Relaxed surfaces of Nb2Ni5 (Ibam)

Miller indices refer to the conventional cell with roughly a = 6.5 Å, b = 11.1 Å, c = 5.1 Å. A slab's termination, or an adsorbate's site, needn't be the most stable one. Unless it was free, the lattice is the bulk crystal's, which may come from another functional.

A (130) slab with H added as an adsorbate (HNb24Ni60), relaxed in RPBE with the first 46 atoms held:
85
Lattice="10.2284 0 0 2.5571 11.1908 0 0 0 23.6529" pbc="T T F"
Ni 1.304 4.411 6.242
Ni 3.81 4.411 6.242
Ni 6.418 4.411 6.242
Ni 8.925 4.411 6.242
Nb 5.114 6.798 6.431
Nb 10.228 6.798 6.431
Ni 2.557 6.529 6.475
Ni 7.671 6.529 6.475
Ni 2.557 2.342 6.973
Ni 7.671 2.342 6.973
Nb 2.557 9.047 7.267
Nb 7.671 9.047 7.267
Ni 1.314 0.182 7.397
Ni 3.8 0.182 7.397
Ni 6.428 0.182 7.397
Ni 8.915 0.182 7.397
Ni 5.114 9.139 7.38
Ni 10.228 9.139 7.38
Nb 5.114 2.503 7.526
Nb 10.228 2.503 7.526
Ni 5.114 5.034 8.334
Ni 10.228 5.034 8.334
Nb 2.557 4.637 8.423
Nb 7.671 4.637 8.423
Ni 3.846 7.214 8.563
Ni 6.383 7.214 8.563
Ni 8.96 7.214 8.563
Ni 11.497 7.214 8.563
Nb 2.557 1.156 9.396
Nb 7.671 1.156 9.396
Ni 3.843 9.816 9.432
Ni 6.385 9.816 9.432
Ni 8.957 9.816 9.432
Ni 11.5 9.816 9.432
Ni 5.114 0.78 9.534
Ni 10.228 0.78 9.534
Nb 5.114 3.313 10.355
Nb 10.228 3.313 10.355
Ni 2.557 7.913 10.524
Ni 7.671 7.913 10.524
Ni 3.835 5.652 10.576
Ni 6.394 5.652 10.576
Ni 8.949 5.652 10.576
Ni 11.508 5.652 10.576
Nb 5.114 7.991 10.798
Nb 10.228 7.991 10.798
Ni 2.556 3.394 10.642
Ni 7.673 3.391 10.628
Ni 5.117 10.524 11.616
Ni 10.229 10.527 11.612
Ni 1.268 1.483 11.716
Ni 3.846 1.486 11.719
Ni 6.386 1.488 11.718
Ni 8.956 1.489 11.718
Nb 2.557 10.148 11.75
Nb 7.674 10.143 11.758
Ni 1.292 4.122 12.618
Ni 3.85 4.097 12.605
Ni 6.386 4.093 12.583
Ni 8.971 4.09 12.588
Nb 2.554 6.69 12.718
Nb 7.668 6.663 12.729
Ni 5.105 6.271 12.828
Ni 10.225 6.274 12.817
Nb 5.113 8.795 13.629
Nb 10.23 8.802 13.623
Ni 5.119 2.158 13.768
Ni 10.228 2.157 13.763
Ni 3.803 11.117 13.751
Ni 6.434 11.118 13.756
Ni 8.919 11.119 13.755
Ni 11.548 11.112 13.751
Nb 2.554 2.236 13.867
Nb 7.671 2.259 13.886
Ni 2.571 8.952 14.184
Ni 7.674 8.958 14.18
Nb 5.151 4.486 14.735
Nb 10.207 4.485 14.724
Ni 2.534 4.764 14.698
Ni 7.672 4.769 14.682
Ni 3.81 6.895 14.938
Ni 6.425 6.89 14.906
Ni 8.926 6.884 14.913
Ni 11.509 6.927 14.903
H 3.576 5.399 15.832

A (130) slab with H added as an adsorbate (HNb24Ni60), relaxed in RPBE with the first 46 atoms held:
85
Lattice="10.2284 0 0 2.5571 11.1908 0 0 0 23.6529" pbc="T T F"
Ni 1.304 4.411 6.242
Ni 3.81 4.411 6.242
Ni 6.418 4.411 6.242
Ni 8.925 4.411 6.242
Nb 5.114 6.798 6.431
Nb 10.228 6.798 6.431
Ni 2.557 6.529 6.475
Ni 7.671 6.529 6.475
Ni 2.557 2.342 6.973
Ni 7.671 2.342 6.973
Nb 2.557 9.047 7.267
Nb 7.671 9.047 7.267
Ni 1.314 0.182 7.397
Ni 3.8 0.182 7.397
Ni 6.428 0.182 7.397
Ni 8.915 0.182 7.397
Ni 5.114 9.139 7.38
Ni 10.228 9.139 7.38
Nb 5.114 2.503 7.526
Nb 10.228 2.503 7.526
Ni 5.114 5.034 8.334
Ni 10.228 5.034 8.334
Nb 2.557 4.637 8.423
Nb 7.671 4.637 8.423
Ni 3.846 7.214 8.563
Ni 6.383 7.214 8.563
Ni 8.96 7.214 8.563
Ni 11.497 7.214 8.563
Nb 2.557 1.156 9.396
Nb 7.671 1.156 9.396
Ni 3.843 9.816 9.432
Ni 6.385 9.816 9.432
Ni 8.957 9.816 9.432
Ni 11.5 9.816 9.432
Ni 5.114 0.78 9.534
Ni 10.228 0.78 9.534
Nb 5.114 3.313 10.355
Nb 10.228 3.313 10.355
Ni 2.557 7.913 10.524
Ni 7.671 7.913 10.524
Ni 3.835 5.652 10.576
Ni 6.394 5.652 10.576
Ni 8.949 5.652 10.576
Ni 11.508 5.652 10.576
Nb 5.114 7.991 10.798
Nb 10.228 7.991 10.798
Ni 2.557 3.392 10.631
Ni 7.672 3.393 10.638
Ni 5.114 10.525 11.613
Ni 10.229 10.526 11.614
Ni 1.272 1.486 11.717
Ni 3.842 1.487 11.715
Ni 6.384 1.486 11.717
Ni 8.959 1.485 11.718
Nb 2.558 10.144 11.757
Nb 7.671 10.148 11.752
Ni 1.264 4.097 12.588
Ni 3.85 4.096 12.588
Ni 6.392 4.105 12.608
Ni 8.95 4.105 12.608
Nb 2.557 6.663 12.731
Nb 7.671 6.681 12.713
Ni 5.121 6.274 12.827
Ni 10.22 6.274 12.827
Nb 5.112 8.8 13.624
Nb 10.23 8.8 13.624
Ni 5.111 2.155 13.763
Ni 10.231 2.156 13.763
Ni 3.8 11.117 13.755
Ni 6.427 11.117 13.75
Ni 8.913 11.115 13.754
Ni 11.545 11.115 13.758
Nb 7.671 2.236 13.874
Nb 2.557 2.255 13.881
Ni 2.558 8.955 14.181
Ni 7.67 8.959 14.163
Nb 5.087 4.476 14.722
Nb 10.257 4.476 14.721
Ni 2.557 4.77 14.679
Ni 7.671 4.769 14.701
Ni 3.815 6.885 14.911
Ni 6.413 6.878 14.925
Ni 8.928 6.878 14.925
Ni 11.528 6.886 14.912
H 7.668 6.022 15.842

A (130) slab with S added as an adsorbate (Nb24Ni60S), relaxed in RPBE with the first 46 atoms held:
85
Lattice="10.2284 0 0 2.5571 11.1908 0 0 0 23.6529" pbc="T T F"
Ni 1.304 4.411 6.242
Ni 3.81 4.411 6.242
Ni 6.418 4.411 6.242
Ni 8.925 4.411 6.242
Nb 5.114 6.798 6.431
Nb 10.228 6.798 6.431
Ni 2.557 6.529 6.475
Ni 7.671 6.529 6.475
Ni 2.557 2.342 6.973
Ni 7.671 2.342 6.973
Nb 2.557 9.047 7.267
Nb 7.671 9.047 7.267
Ni 1.314 0.182 7.397
Ni 3.8 0.182 7.397
Ni 6.428 0.182 7.397
Ni 8.915 0.182 7.397
Ni 5.114 9.139 7.38
Ni 10.228 9.139 7.38
Nb 5.114 2.503 7.526
Nb 10.228 2.503 7.526
Ni 5.114 5.034 8.334
Ni 10.228 5.034 8.334
Nb 2.557 4.637 8.423
Nb 7.671 4.637 8.423
Ni 3.846 7.214 8.563
Ni 6.383 7.214 8.563
Ni 8.96 7.214 8.563
Ni 11.497 7.214 8.563
Nb 2.557 1.156 9.396
Nb 7.671 1.156 9.396
Ni 3.843 9.816 9.432
Ni 6.385 9.816 9.432
Ni 8.957 9.816 9.432
Ni 11.5 9.816 9.432
Ni 5.114 0.78 9.534
Ni 10.228 0.78 9.534
Nb 5.114 3.313 10.355
Nb 10.228 3.313 10.355
Ni 2.557 7.913 10.524
Ni 7.671 7.913 10.524
Ni 3.835 5.652 10.576
Ni 6.394 5.652 10.576
Ni 8.949 5.652 10.576
Ni 11.508 5.652 10.576
Nb 5.114 7.991 10.798
Nb 10.228 7.991 10.798
Ni 2.561 3.39 10.636
Ni 7.669 3.389 10.65
Ni 5.111 10.527 11.609
Ni 10.229 10.524 11.611
Ni 1.281 1.491 11.718
Ni 6.379 1.491 11.748
Ni 8.978 1.463 11.685
Nb 2.558 10.146 11.748
Nb 7.667 10.144 11.749
Ni 3.862 1.499 11.759
Ni 1.252 4.085 12.591
Ni 3.845 4.077 12.612
Ni 6.367 4.102 12.612
Ni 8.934 4.1 12.625
Nb 2.554 6.659 12.739
Ni 5.095 6.297 12.76
Ni 10.236 6.276 12.801
Nb 7.668 6.598 12.75
Nb 5.107 8.808 13.626
Nb 10.215 8.797 13.626
Ni 3.799 11.127 13.75
Ni 8.9 11.076 13.739
Ni 11.541 11.125 13.744
Ni 10.234 2.17 13.758
Ni 6.416 11.099 13.75
Ni 5.097 2.162 13.869
Nb 7.691 2.186 13.88
Nb 2.54 2.258 13.873
Ni 7.66 8.945 14.153
Ni 2.536 8.976 14.154
Nb 10.202 4.544 14.724
Ni 2.512 4.797 14.677
Nb 5.046 4.658 14.764
Ni 7.664 4.695 14.799
Ni 3.776 6.946 14.929
Ni 6.392 6.891 14.896
Ni 8.899 6.86 14.892
Ni 11.511 6.914 14.913
S 6.39 2.919 15.835

A (130) slab with S added as an adsorbate (Nb24Ni60S), relaxed in RPBE with the first 46 atoms held:
85
Lattice="10.2284 0 0 2.5571 11.1908 0 0 0 23.6529" pbc="T T F"
Ni 1.304 4.411 6.242
Ni 3.81 4.411 6.242
Ni 6.418 4.411 6.242
Ni 8.925 4.411 6.242
Nb 5.114 6.798 6.431
Nb 10.228 6.798 6.431
Ni 2.557 6.529 6.475
Ni 7.671 6.529 6.475
Ni 2.557 2.342 6.973
Ni 7.671 2.342 6.973
Nb 2.557 9.047 7.267
Nb 7.671 9.047 7.267
Ni 1.314 0.182 7.397
Ni 3.8 0.182 7.397
Ni 6.428 0.182 7.397
Ni 8.915 0.182 7.397
Ni 5.114 9.139 7.38
Ni 10.228 9.139 7.38
Nb 5.114 2.503 7.526
Nb 10.228 2.503 7.526
Ni 5.114 5.034 8.334
Ni 10.228 5.034 8.334
Nb 2.557 4.637 8.423
Nb 7.671 4.637 8.423
Ni 3.846 7.214 8.563
Ni 6.383 7.214 8.563
Ni 8.96 7.214 8.563
Ni 11.497 7.214 8.563
Nb 2.557 1.156 9.396
Nb 7.671 1.156 9.396
Ni 3.843 9.816 9.432
Ni 6.385 9.816 9.432
Ni 8.957 9.816 9.432
Ni 11.5 9.816 9.432
Ni 5.114 0.78 9.534
Ni 10.228 0.78 9.534
Nb 5.114 3.313 10.355
Nb 10.228 3.313 10.355
Ni 2.557 7.913 10.524
Ni 7.671 7.913 10.524
Ni 3.835 5.652 10.576
Ni 6.394 5.652 10.576
Ni 8.949 5.652 10.576
Ni 11.508 5.652 10.576
Nb 5.114 7.991 10.798
Nb 10.228 7.991 10.798
Ni 7.678 3.387 10.62
Ni 2.56 3.398 10.658
Ni 5.115 10.527 11.613
Ni 10.229 10.527 11.609
Ni 1.267 1.489 11.718
Ni 3.847 1.487 11.718
Ni 6.385 1.488 11.714
Ni 8.956 1.488 11.72
Nb 2.556 10.154 11.744
Nb 7.675 10.145 11.754
Ni 1.283 4.129 12.625
Ni 3.846 4.111 12.637
Ni 6.388 4.072 12.558
Ni 8.968 4.094 12.579
Nb 2.557 6.654 12.734
Nb 7.664 6.672 12.729
Ni 5.11 6.268 12.838
Ni 10.218 6.283 12.815
Nb 5.117 8.799 13.622
Nb 10.231 8.815 13.625
Ni 3.803 11.119 13.746
Ni 6.434 11.126 13.748
Ni 8.916 11.128 13.75
Ni 5.119 2.171 13.765
Ni 10.224 2.161 13.767
Ni 11.549 11.112 13.751
Nb 2.553 2.222 13.85
Nb 7.663 2.27 13.879
Ni 2.574 8.954 14.16
Ni 7.676 8.969 14.173
Nb 10.171 4.488 14.715
Ni 2.47 4.727 14.729
Ni 7.667 4.784 14.661
Nb 5.156 4.511 14.813
Ni 6.434 6.908 14.9
Ni 8.926 6.895 14.914
Ni 11.492 6.957 14.897
Ni 3.8 6.913 14.964
S 3.628 5.26 16.517
